Relaxed structures from a DFT study of the fcc Cu(111) / 6.8 C atoms per nm² / hcp Ru(0001) junction

They can include metastable forms and reference structures, such as a clean host or a free molecule. Learned potentials proposed many of the starting structures, and made any amorphous part.

The stack (C5Cu65Ru58), relaxed in r2SCAN under constraints:
128
Lattice="9.2419 0 0 -4.621 8.0038 0 0 0 33" pbc="T T F"
Cu 5.332 0.205 6.5
Cu 2.844 0.821 6.5
Cu 0.355 1.437 6.5
Cu 7.109 2.052 6.5
Cu 4.621 2.668 6.5
Cu 2.133 3.284 6.5
Cu -0.355 3.899 6.5
Cu 6.398 4.515 6.5
Cu 3.91 5.131 6.5
Cu 1.422 5.746 6.5
Cu -1.066 6.362 6.5
Cu -3.555 6.978 6.5
Cu 3.199 7.593 6.5
Cu 1.422 0.41 8.544
Cu 8.176 1.026 8.544
Cu 5.687 1.642 8.544
Cu 3.199 2.257 8.544
Cu 0.711 2.873 8.544
Cu -1.777 3.489 8.544
Cu 4.976 4.104 8.544
Cu 2.488 4.72 8.544
Cu 0 5.336 8.544
Cu -2.488 5.952 8.544
Cu 4.266 6.567 8.544
Cu 1.777 7.183 8.544
Cu -0.711 7.799 8.544
Cu 6.739 0.626 10.57
Cu 4.262 1.24 10.603
Cu 1.759 1.833 10.586
Cu -0.725 2.451 10.594
Cu 6.024 3.072 10.622
Cu 3.548 3.666 10.593
Cu 1.055 4.296 10.572
Cu -1.434 4.916 10.589
Cu 5.336 5.524 10.563
Cu 2.843 6.142 10.566
Cu 0.357 6.775 10.574
Cu -2.116 7.392 10.56
Cu 4.611 7.999 10.556
Cu -3.527 6.987 12.536
Cu 5.334 0.226 12.635
Cu 2.833 0.829 12.634
Cu 0.319 1.403 12.645
Cu 2.103 3.249 12.624
Cu -0.369 3.884 12.622
Cu 3.92 5.089 12.586
Cu 1.414 5.734 12.596
Cu -1.055 6.356 12.605
Cu 3.166 7.613 12.563
Cu 7.092 2.048 12.675
Cu 4.614 2.679 12.749
Cu 6.371 4.502 12.681
Cu 4.3 6.618 14.439
Cu 2.479 4.664 14.588
Cu -2.575 5.999 14.624
Cu 1.778 7.146 14.64
Cu -0.66 7.855 14.641
Cu 1.392 0.405 14.679
Cu 3.166 2.236 14.733
Cu 0.699 2.806 14.684
Cu -1.752 3.488 14.709
Cu -0.009 5.246 14.672
Cu 8.145 1.053 14.779
Cu 5.707 1.637 14.807
Cu 5.026 4.095 15.024
C 3.171 6.187 15.919
C -1.126 6.405 15.895
Ru 4.977 6.342 16.947
Ru 0.417 1.185 16.99
Ru 4.298 2.434 17.034
Ru 7.187 2.353 17.004
Ru 0.328 3.749 17.029
Ru -1.995 4.969 16.993
Ru 0.448 6.378 17.026
Ru 2.636 7.739 17.028
Ru -1.963 7.853 16.99
Ru 2.663 4.78 17.106
C 5.261 4.26 17.215
C 2.375 1.891 17.508
C 5.719 1.093 17.556
Ru 8.107 1.068 19.149
Ru 1.164 2.399 19.141
Ru -1.174 3.715 19.13
Ru 5.748 5.048 19.079
Ru 1.132 5.066 19.145
Ru -3.503 7.721 19.085
Ru 1.15 7.747 19.13
Ru 3.443 1.059 19.171
Ru -1.165 6.401 19.182
Ru 3.451 6.375 19.186
Ru 5.763 2.398 19.255
Ru 3.504 3.698 19.275
Ru 0.388 1.056 21.323
Ru 5 1.057 21.338
Ru 2.683 2.393 21.319
Ru 7.331 2.399 21.34
Ru 0.377 3.739 21.333
Ru -1.934 5.06 21.309
Ru 2.678 5.081 21.341
Ru 0.367 6.397 21.33
Ru 4.994 6.405 21.333
Ru -1.946 7.723 21.324
Ru 2.69 7.734 21.314
Ru 5.01 3.746 21.352
Ru 3.455 1.064 23.462
Ru 8.076 1.064 23.462
Ru 1.144 2.398 23.462
Ru 5.765 2.398 23.462
Ru -1.166 3.732 23.462
Ru 3.455 3.732 23.462
Ru 1.144 5.066 23.462
Ru 5.765 5.066 23.462
Ru -1.166 6.4 23.462
Ru 3.455 6.4 23.462
Ru -3.477 7.734 23.462
Ru 1.144 7.734 23.462
Ru 0.374 1.064 25.608
Ru 4.995 1.064 25.608
Ru 2.685 2.398 25.608
Ru 7.306 2.398 25.608
Ru 0.374 3.732 25.608
Ru 4.995 3.732 25.608
Ru -1.936 5.066 25.608
Ru 2.685 5.066 25.608
Ru 0.374 6.4 25.608
Ru 4.995 6.4 25.608
Ru -1.936 7.734 25.608
Ru 2.685 7.734 25.608

One of the parted halves (C5Ru60), relaxed in r2SCAN with the first 24 atoms held:
65
Lattice="9.2419 0 0 -4.621 8.0038 0 0 0 33" pbc="T T F"
Ru 4.378 0.307 23.68
Ru 8.999 0.307 23.68
Ru 2.067 1.641 23.68
Ru 6.688 1.641 23.68
Ru -0.243 2.975 23.68
Ru 4.378 2.975 23.68
Ru 2.067 4.309 23.68
Ru 6.688 4.309 23.68
Ru -0.243 5.643 23.68
Ru 4.378 5.643 23.68
Ru -2.554 6.977 23.68
Ru 2.067 6.977 23.68
Ru 1.297 0.307 25.826
Ru 5.918 0.307 25.826
Ru 3.607 1.641 25.826
Ru 8.228 1.641 25.826
Ru 1.297 2.975 25.826
Ru 5.918 2.975 25.826
Ru -1.014 4.309 25.826
Ru 3.607 4.309 25.826
Ru 1.297 5.643 25.826
Ru 5.918 5.643 25.826
Ru -1.014 6.977 25.826
Ru 3.607 6.977 25.826
C 2.758 5.79 15.78
C 2.086 6.953 15.847
C 4.414 2.922 16.132
C -0.246 2.956 16.182
C -2.53 6.973 16.183
Ru 3.559 4.395 17.021
Ru 5.946 0.264 17.2
Ru 3.593 1.62 17.245
Ru 1.331 2.95 17.241
Ru 5.952 2.981 17.241
Ru 5.928 5.606 17.243
Ru 1.28 0.327 17.268
Ru 8.2 1.603 17.267
Ru -1.016 4.338 17.268
Ru 1.277 5.652 17.335
Ru -0.959 6.985 17.265
Ru 3.617 7.003 17.336
Ru 2.082 4.303 19.348
Ru 4.379 5.631 19.349
Ru 4.381 0.317 19.365
Ru 9.008 0.337 19.413
Ru 2.076 1.65 19.371
Ru 6.681 1.644 19.362
Ru -0.24 2.977 19.384
Ru 4.383 2.971 19.397
Ru 6.682 4.308 19.371
Ru -0.269 5.653 19.412
Ru -2.554 6.976 19.383
Ru 2.061 6.993 19.4
Ru 5.917 0.316 21.547
Ru 3.608 1.64 21.548
Ru 1.303 2.978 21.546
Ru 5.925 2.979 21.548
Ru 3.61 4.311 21.529
Ru 1.298 5.636 21.542
Ru 5.918 5.641 21.545
Ru 3.619 6.976 21.543
Ru 1.305 0.313 21.553
Ru 8.226 1.645 21.551
Ru -1.015 4.309 21.553
Ru -1.011 6.984 21.552

One of the parted halves (C2Cu65), relaxed in r2SCAN with the first 26 atoms held:
67
Lattice="9.2419 0 0 -4.621 8.0038 0 0 0 33" pbc="T T F"
Cu 5.332 0.205 6.5
Cu 2.844 0.821 6.5
Cu 0.355 1.437 6.5
Cu 7.109 2.052 6.5
Cu 4.621 2.668 6.5
Cu 2.133 3.284 6.5
Cu -0.355 3.899 6.5
Cu 6.398 4.515 6.5
Cu 3.91 5.131 6.5
Cu 1.422 5.746 6.5
Cu -1.066 6.362 6.5
Cu -3.555 6.978 6.5
Cu 3.199 7.593 6.5
Cu 1.422 0.41 8.544
Cu 8.176 1.026 8.544
Cu 5.687 1.642 8.544
Cu 3.199 2.257 8.544
Cu 0.711 2.873 8.544
Cu -1.777 3.489 8.544
Cu 4.976 4.104 8.544
Cu 2.488 4.72 8.544
Cu 0 5.336 8.544
Cu -2.488 5.952 8.544
Cu 4.266 6.567 8.544
Cu 1.777 7.183 8.544
Cu -0.711 7.799 8.544
Cu 9.238 0.001 10.572
Cu 6.742 0.615 10.589
Cu 4.261 1.221 10.58
Cu 1.773 1.842 10.583
Cu -0.712 2.465 10.58
Cu 6.048 3.078 10.569
Cu 3.547 3.683 10.562
Cu 1.063 4.311 10.582
Cu -1.401 4.929 10.597
Cu 5.323 5.53 10.572
Cu 2.841 6.157 10.583
Cu 0.35 6.772 10.588
Cu -2.137 7.38 10.582
Cu 2.832 0.819 12.628
Cu 0.351 1.436 12.627
Cu 7.114 2.057 12.607
Cu 4.628 2.671 12.59
Cu 2.119 3.274 12.62
Cu 6.425 4.519 12.584
Cu 3.89 5.099 12.591
Cu 1.41 5.749 12.611
Cu -3.575 6.955 12.597
Cu 3.189 7.595 12.609
Cu 5.294 0.209 12.659
Cu -0.319 3.872 12.668
Cu -1.066 6.401 12.653
Cu 1.269 0.25 14.628
Cu 8.119 1.012 14.617
Cu 5.726 1.665 14.621
Cu 3.338 2.397 14.624
Cu -1.775 3.491 14.629
Cu 5.024 4.149 14.587
Cu 2.461 4.754 14.611
Cu -0.009 5.349 14.632
Cu -2.49 5.909 14.618
Cu 4.192 6.517 14.596
Cu 1.744 7.185 14.635
Cu 0.675 2.892 14.832
Cu -0.721 7.804 14.839
C 2.746 0.895 15.937
C 1.817 1.79 15.919

One of the parted halves (C3Ru60), relaxed in r2SCAN with the first 24 atoms held:
63
Lattice="9.2419 0 0 -4.621 8.0038 0 0 0 33" pbc="T T F"
Ru 4.378 0.307 23.68
Ru 8.999 0.307 23.68
Ru 2.067 1.641 23.68
Ru 6.688 1.641 23.68
Ru -0.243 2.975 23.68
Ru 4.378 2.975 23.68
Ru 2.067 4.309 23.68
Ru 6.688 4.309 23.68
Ru -0.243 5.643 23.68
Ru 4.378 5.643 23.68
Ru -2.554 6.977 23.68
Ru 2.067 6.977 23.68
Ru 1.297 0.307 25.826
Ru 5.918 0.307 25.826
Ru 3.607 1.641 25.826
Ru 8.228 1.641 25.826
Ru 1.297 2.975 25.826
Ru 5.918 2.975 25.826
Ru -1.014 4.309 25.826
Ru 3.607 4.309 25.826
Ru 1.297 5.643 25.826
Ru 5.918 5.643 25.826
Ru -1.014 6.977 25.826
Ru 3.607 6.977 25.826
C 7.456 0.336 16.147
C -1.786 5.614 16.143
C 4.378 2.976 16.241
Ru 5.883 0.23 17.227
Ru -0.949 1.696 17.205
Ru 5.981 2.974 17.233
Ru -0.952 4.253 17.204
Ru 5.883 5.718 17.227
Ru 3.623 6.913 17.192
Ru -0.998 7.038 17.192
Ru 1.33 0.35 17.312
Ru 3.566 1.562 17.26
Ru 1.253 2.976 17.331
Ru 3.564 4.386 17.26
Ru 1.329 5.599 17.311
Ru 4.376 0.32 19.439
Ru 9.003 0.308 19.376
Ru 2.073 1.647 19.38
Ru 6.689 1.638 19.365
Ru -0.229 2.974 19.44
Ru 4.387 2.974 19.394
Ru 2.073 4.303 19.38
Ru 6.689 4.311 19.363
Ru -0.239 5.641 19.377
Ru 4.376 5.629 19.439
Ru -2.553 6.971 19.36
Ru 2.068 6.982 19.359
Ru 1.3 0.307 21.532
Ru 3.609 1.643 21.548
Ru 8.222 1.636 21.53
Ru 5.93 2.975 21.532
Ru -1.02 4.314 21.53
Ru 3.609 4.307 21.548
Ru 1.3 5.643 21.532
Ru -1.013 6.976 21.529
Ru 3.608 6.977 21.53
Ru 5.925 0.307 21.55
Ru 1.305 2.975 21.567
Ru 5.925 5.643 21.55

One of the parted halves (C2Cu64), relaxed in r2SCAN with the first 26 atoms held:
66
Lattice="9.2419 0 0 -4.621 8.0038 0 0 0 33" pbc="T T F"
Cu 5.332 0.205 6.5
Cu 2.844 0.821 6.5
Cu 0.355 1.437 6.5
Cu 7.109 2.052 6.5
Cu 4.621 2.668 6.5
Cu 2.133 3.284 6.5
Cu -0.355 3.899 6.5
Cu 6.398 4.515 6.5
Cu 3.91 5.131 6.5
Cu 1.422 5.746 6.5
Cu -1.066 6.362 6.5
Cu -3.555 6.978 6.5
Cu 3.199 7.593 6.5
Cu 1.422 0.41 8.544
Cu 8.176 1.026 8.544
Cu 5.687 1.642 8.544
Cu 3.199 2.257 8.544
Cu 0.711 2.873 8.544
Cu -1.777 3.489 8.544
Cu 4.976 4.104 8.544
Cu 2.488 4.72 8.544
Cu 0 5.336 8.544
Cu -2.488 5.952 8.544
Cu 4.266 6.567 8.544
Cu 1.777 7.183 8.544
Cu -0.711 7.799 8.544
Cu -0.001 0.002 10.591
Cu 6.75 0.608 10.579
Cu 4.266 1.227 10.579
Cu 1.777 1.838 10.579
Cu -0.715 2.457 10.58
Cu 6.028 3.071 10.583
Cu 3.548 3.688 10.578
Cu 1.063 4.311 10.572
Cu -1.427 4.921 10.578
Cu 5.328 5.534 10.589
Cu 2.848 6.159 10.576
Cu 0.344 6.774 10.573
Cu -2.132 7.376 10.585
Cu 5.323 0.201 12.607
Cu 2.846 0.8 12.611
Cu 0.364 1.464 12.622
Cu 7.089 2.04 12.615
Cu 4.582 2.662 12.628
Cu 2.107 3.292 12.598
Cu -0.369 3.894 12.594
Cu 6.396 4.503 12.617
Cu 3.89 5.117 12.62
Cu 1.426 5.775 12.59
Cu -1.055 6.334 12.632
Cu -3.557 6.978 12.617
Cu 3.215 7.603 12.626
Cu 5.665 1.64 14.628
Cu -1.818 3.497 14.633
Cu 4.961 4.087 14.631
Cu -2.488 5.952 14.626
Cu 4.248 6.517 14.621
Cu 1.8 7.223 14.614
Cu -0.709 7.762 14.625
Cu 1.406 0.378 14.67
Cu 8.198 1.066 14.67
Cu 3.159 2.229 14.651
Cu 2.478 4.702 14.662
Cu 0.028 5.271 14.655
C 0.643 2.198 14.83
C 0.919 3.479 14.856

One of the parted halves (C3CuRu60), relaxed in r2SCAN with the first 24 atoms held:
64
Lattice="9.2419 0 0 -4.621 8.0038 0 0 0 33" pbc="T T F"
Ru 4.378 0.307 23.68
Ru 8.999 0.307 23.68
Ru 2.067 1.641 23.68
Ru 6.688 1.641 23.68
Ru -0.243 2.975 23.68
Ru 4.378 2.975 23.68
Ru 2.067 4.309 23.68
Ru 6.688 4.309 23.68
Ru -0.243 5.643 23.68
Ru 4.378 5.643 23.68
Ru -2.554 6.977 23.68
Ru 2.067 6.977 23.68
Ru 1.297 0.307 25.826
Ru 5.918 0.307 25.826
Ru 3.607 1.641 25.826
Ru 8.228 1.641 25.826
Ru 1.297 2.975 25.826
Ru 5.918 2.975 25.826
Ru -1.014 4.309 25.826
Ru 3.607 4.309 25.826
Ru 1.297 5.643 25.826
Ru 5.918 5.643 25.826
Ru -1.014 6.977 25.826
Ru 3.607 6.977 25.826
Cu 0.217 1.615 15.067
C -4.291 7.799 15.223
C 5.251 6.672 15.791
C -0.258 3.07 16.153
Ru 1.384 3.003 17.242
Ru -1.061 4.421 17.249
Ru 5.94 5.589 17.25
Ru 3.6 7.023 17.197
Ru 1.339 0.266 17.257
Ru 5.913 0.315 17.304
Ru 8.161 1.614 17.269
Ru 3.608 1.658 17.301
Ru 5.861 2.977 17.333
Ru 3.589 4.28 17.294
Ru 1.339 5.696 17.316
Ru -0.975 6.982 17.294
Ru 4.379 0.308 19.366
Ru 9.006 0.308 19.353
Ru 2.069 1.649 19.364
Ru 6.685 1.642 19.373
Ru -0.239 2.984 19.409
Ru 4.377 2.98 19.369
Ru 2.066 4.315 19.357
Ru 6.708 4.281 19.432
Ru -0.238 5.64 19.366
Ru 4.376 5.64 19.368
Ru -2.544 6.965 19.369
Ru 2.065 6.978 19.383
Ru 1.303 0.309 21.536
Ru 5.922 0.308 21.539
Ru 3.605 1.64 21.533
Ru 8.237 1.637 21.533
Ru 1.303 2.976 21.541
Ru -1.003 4.312 21.546
Ru 3.607 4.312 21.533
Ru 5.92 5.64 21.524
Ru -1.009 6.976 21.528
Ru 3.614 6.983 21.516
Ru 5.917 2.97 21.563
Ru 1.303 5.645 21.559

One of the parted halves (Cu65), relaxed in r2SCAN with the first 26 atoms held:
65
Lattice="9.2419 0 0 -4.621 8.0038 0 0 0 33" pbc="T T F"
Cu 5.332 0.205 6.5
Cu 2.844 0.821 6.5
Cu 0.355 1.437 6.5
Cu 7.109 2.052 6.5
Cu 4.621 2.668 6.5
Cu 2.133 3.284 6.5
Cu -0.355 3.899 6.5
Cu 6.398 4.515 6.5
Cu 3.91 5.131 6.5
Cu 1.422 5.746 6.5
Cu -1.066 6.362 6.5
Cu -3.555 6.978 6.5
Cu 3.199 7.593 6.5
Cu 1.422 0.41 8.544
Cu 8.176 1.026 8.544
Cu 5.687 1.642 8.544
Cu 3.199 2.257 8.544
Cu 0.711 2.873 8.544
Cu -1.777 3.489 8.544
Cu 4.976 4.104 8.544
Cu 2.488 4.72 8.544
Cu 0 5.336 8.544
Cu -2.488 5.952 8.544
Cu 4.266 6.567 8.544
Cu 1.777 7.183 8.544
Cu -0.711 7.799 8.544
Cu 0.001 0.003 10.577
Cu 6.752 0.619 10.576
Cu 4.265 1.236 10.576
Cu 1.777 1.851 10.579
Cu -0.713 2.467 10.575
Cu 6.042 3.08 10.577
Cu 3.556 3.698 10.578
Cu 1.067 4.313 10.576
Cu -1.422 4.927 10.578
Cu 5.332 5.545 10.578
Cu 2.842 6.161 10.577
Cu 0.354 6.777 10.576
Cu -2.133 7.391 10.576
Cu 5.328 0.211 12.611
Cu 2.841 0.829 12.612
Cu 0.352 1.443 12.611
Cu 7.107 2.06 12.61
Cu 4.62 2.675 12.611
Cu 2.131 3.292 12.611
Cu -0.356 3.907 12.611
Cu 6.395 4.521 12.611
Cu 3.907 5.139 12.612
Cu 1.42 5.753 12.612
Cu -1.067 6.369 12.611
Cu -3.556 6.985 12.611
Cu 3.198 7.601 12.611
Cu 1.421 0.419 14.627
Cu 8.173 1.034 14.625
Cu 5.686 1.65 14.625
Cu 3.196 2.266 14.626
Cu 0.71 2.881 14.626
Cu -1.78 3.498 14.625
Cu 4.973 4.112 14.626
Cu 2.485 4.729 14.628
Cu -0.002 5.344 14.626
Cu -2.493 5.958 14.626
Cu 4.264 6.576 14.626
Cu 1.776 7.192 14.625
Cu -0.714 7.805 14.626

One of the parted halves (C5Ru60), relaxed in r2SCAN with the first 24 atoms held:
65
Lattice="9.2419 0 0 -4.621 8.0038 0 0 0 33" pbc="T T F"
Ru 4.378 0.307 23.68
Ru 8.999 0.307 23.68
Ru 2.067 1.641 23.68
Ru 6.688 1.641 23.68
Ru -0.243 2.975 23.68
Ru 4.378 2.975 23.68
Ru 2.067 4.309 23.68
Ru 6.688 4.309 23.68
Ru -0.243 5.643 23.68
Ru 4.378 5.643 23.68
Ru -2.554 6.977 23.68
Ru 2.067 6.977 23.68
Ru 1.297 0.307 25.826
Ru 5.918 0.307 25.826
Ru 3.607 1.641 25.826
Ru 8.228 1.641 25.826
Ru 1.297 2.975 25.826
Ru 5.918 2.975 25.826
Ru -1.014 4.309 25.826
Ru 3.607 4.309 25.826
Ru 1.297 5.643 25.826
Ru 5.918 5.643 25.826
Ru -1.014 6.977 25.826
Ru 3.607 6.977 25.826
C 9.002 0.307 16.106
C -0.173 3.147 16.149
C -2.432 6.833 16.15
C 1.887 6.947 16.149
C 4.381 2.976 16.166
Ru 1.352 0.303 17.166
Ru 3.601 1.611 17.248
Ru 8.21 1.688 17.165
Ru 5.955 2.981 17.248
Ru 3.581 6.936 17.163
Ru 5.875 0.346 17.257
Ru 1.358 2.998 17.255
Ru 3.591 4.332 17.25
Ru -1.042 4.361 17.278
Ru 1.272 5.589 17.28
Ru 5.911 5.583 17.257
Ru -0.947 6.979 17.279
Ru 9.001 0.306 19.345
Ru 4.382 0.326 19.401
Ru 2.059 1.634 19.356
Ru 6.704 1.636 19.357
Ru -0.236 2.98 19.389
Ru 4.38 2.974 19.38
Ru 2.084 4.298 19.402
Ru 6.674 4.302 19.4
Ru -0.241 5.643 19.384
Ru 4.378 5.657 19.358
Ru -2.55 6.97 19.387
Ru 2.062 6.979 19.388
Ru 1.296 0.311 21.54
Ru 3.603 1.639 21.547
Ru 8.232 1.635 21.541
Ru 5.927 2.969 21.547
Ru 3.615 4.316 21.547
Ru 3.616 6.979 21.542
Ru 5.923 0.314 21.568
Ru 1.305 2.971 21.569
Ru -1.012 4.307 21.553
Ru 1.304 5.643 21.553
Ru 5.916 5.641 21.569
Ru -1.012 6.979 21.554

One of the parted halves (Cu52), relaxed in r2SCAN with the first 26 atoms held:
52
Lattice="9.2419 0 0 -4.621 8.0038 0 0 0 33" pbc="T T F"
Cu 5.332 0.205 6.5
Cu 2.844 0.821 6.5
Cu 0.355 1.437 6.5
Cu 7.109 2.052 6.5
Cu 4.621 2.668 6.5
Cu 2.133 3.284 6.5
Cu -0.355 3.899 6.5
Cu 6.398 4.515 6.5
Cu 3.91 5.131 6.5
Cu 1.422 5.746 6.5
Cu -1.066 6.362 6.5
Cu -3.555 6.978 6.5
Cu 3.199 7.593 6.5
Cu 1.422 0.41 8.544
Cu 8.176 1.026 8.544
Cu 5.687 1.642 8.544
Cu 3.199 2.257 8.544
Cu 0.711 2.873 8.544
Cu -1.777 3.489 8.544
Cu 4.976 4.104 8.544
Cu 2.488 4.72 8.544
Cu 0 5.336 8.544
Cu -2.488 5.952 8.544
Cu 4.266 6.567 8.544
Cu 1.777 7.183 8.544
Cu -0.711 7.799 8.544
Cu 6.747 0.606 10.572
Cu 4.258 1.223 10.571
Cu 1.77 1.838 10.572
Cu -0.718 2.454 10.572
Cu 6.036 3.069 10.571
Cu 3.547 3.686 10.571
Cu 1.059 4.301 10.572
Cu -1.429 4.917 10.571
Cu 5.325 5.532 10.571
Cu 2.837 6.148 10.572
Cu 0.348 6.763 10.571
Cu -2.14 7.38 10.571
Cu 4.613 7.996 10.572
Cu 5.323 0.197 12.587
Cu 2.835 0.813 12.588
Cu 0.347 1.428 12.587
Cu 7.1 2.044 12.588
Cu 4.612 2.66 12.587
Cu 2.125 3.275 12.587
Cu -0.365 3.891 12.586
Cu 6.39 4.507 12.587
Cu 3.902 5.122 12.587
Cu 1.414 5.738 12.587
Cu -1.075 6.354 12.587
Cu -3.563 6.97 12.586
Cu 3.191 7.586 12.587

One of the parted halves (C5Cu13Ru60), relaxed in r2SCAN with the first 24 atoms held:
78
Lattice="9.2419 0 0 -4.621 8.0038 0 0 0 33" pbc="T T F"
Ru 4.378 0.307 23.68
Ru 8.999 0.307 23.68
Ru 2.067 1.641 23.68
Ru 6.688 1.641 23.68
Ru -0.243 2.975 23.68
Ru 4.378 2.975 23.68
Ru 2.067 4.309 23.68
Ru 6.688 4.309 23.68
Ru -0.243 5.643 23.68
Ru 4.378 5.643 23.68
Ru -2.554 6.977 23.68
Ru 2.067 6.977 23.68
Ru 1.297 0.307 25.826
Ru 5.918 0.307 25.826
Ru 3.607 1.641 25.826
Ru 8.228 1.641 25.826
Ru 1.297 2.975 25.826
Ru 5.918 2.975 25.826
Ru -1.014 4.309 25.826
Ru 3.607 4.309 25.826
Ru 1.297 5.643 25.826
Ru 5.918 5.643 25.826
Ru -1.014 6.977 25.826
Ru 3.607 6.977 25.826
Cu 1.413 0.292 14.545
Cu 7.954 0.928 14.475
Cu 3.265 2.244 14.502
Cu 0.851 2.752 14.474
Cu -2.441 5.774 14.471
Cu 5.022 4.194 14.695
Cu -1.886 3.372 14.828
Cu 4.254 6.485 14.774
Cu -0.67 7.672 14.866
Cu 5.63 1.538 15.02
Cu 2.478 4.736 14.991
Cu 0.029 5.148 15.045
Cu 1.696 7.083 15.049
C 8.914 0.147 15.918
C 2.031 1.683 15.89
C -0.338 3.184 15.939
C -2.361 6.951 15.949
C 4.465 2.949 15.985
Ru 8.178 1.652 17.126
Ru 1.298 0.29 17.168
Ru 3.619 1.611 17.17
Ru 1.294 3.029 17.157
Ru 3.639 4.355 17.231
Ru 5.943 5.615 17.187
Ru 5.89 0.281 17.314
Ru 5.963 2.984 17.265
Ru -1.046 4.35 17.321
Ru 1.33 5.669 17.29
Ru -0.941 6.943 17.296
Ru 3.542 6.935 17.263
Ru 4.37 0.317 19.383
Ru 8.998 0.318 19.384
Ru 2.055 1.649 19.364
Ru 6.702 1.633 19.354
Ru -0.242 2.961 19.399
Ru 4.369 2.977 19.408
Ru 2.086 4.301 19.358
Ru 6.669 4.324 19.398
Ru -0.227 5.632 19.419
Ru 4.396 5.65 19.357
Ru -2.548 6.973 19.41
Ru 2.063 6.987 19.424
Ru 1.298 0.31 21.545
Ru 3.606 1.644 21.544
Ru 8.231 1.64 21.546
Ru 5.918 2.971 21.536
Ru -1.011 4.3 21.55
Ru 3.611 4.315 21.542
Ru 1.31 5.64 21.542
Ru -1.01 6.982 21.546
Ru 3.616 6.978 21.54
Ru 5.919 0.312 21.566
Ru 1.303 2.977 21.556
Ru 5.922 5.646 21.561
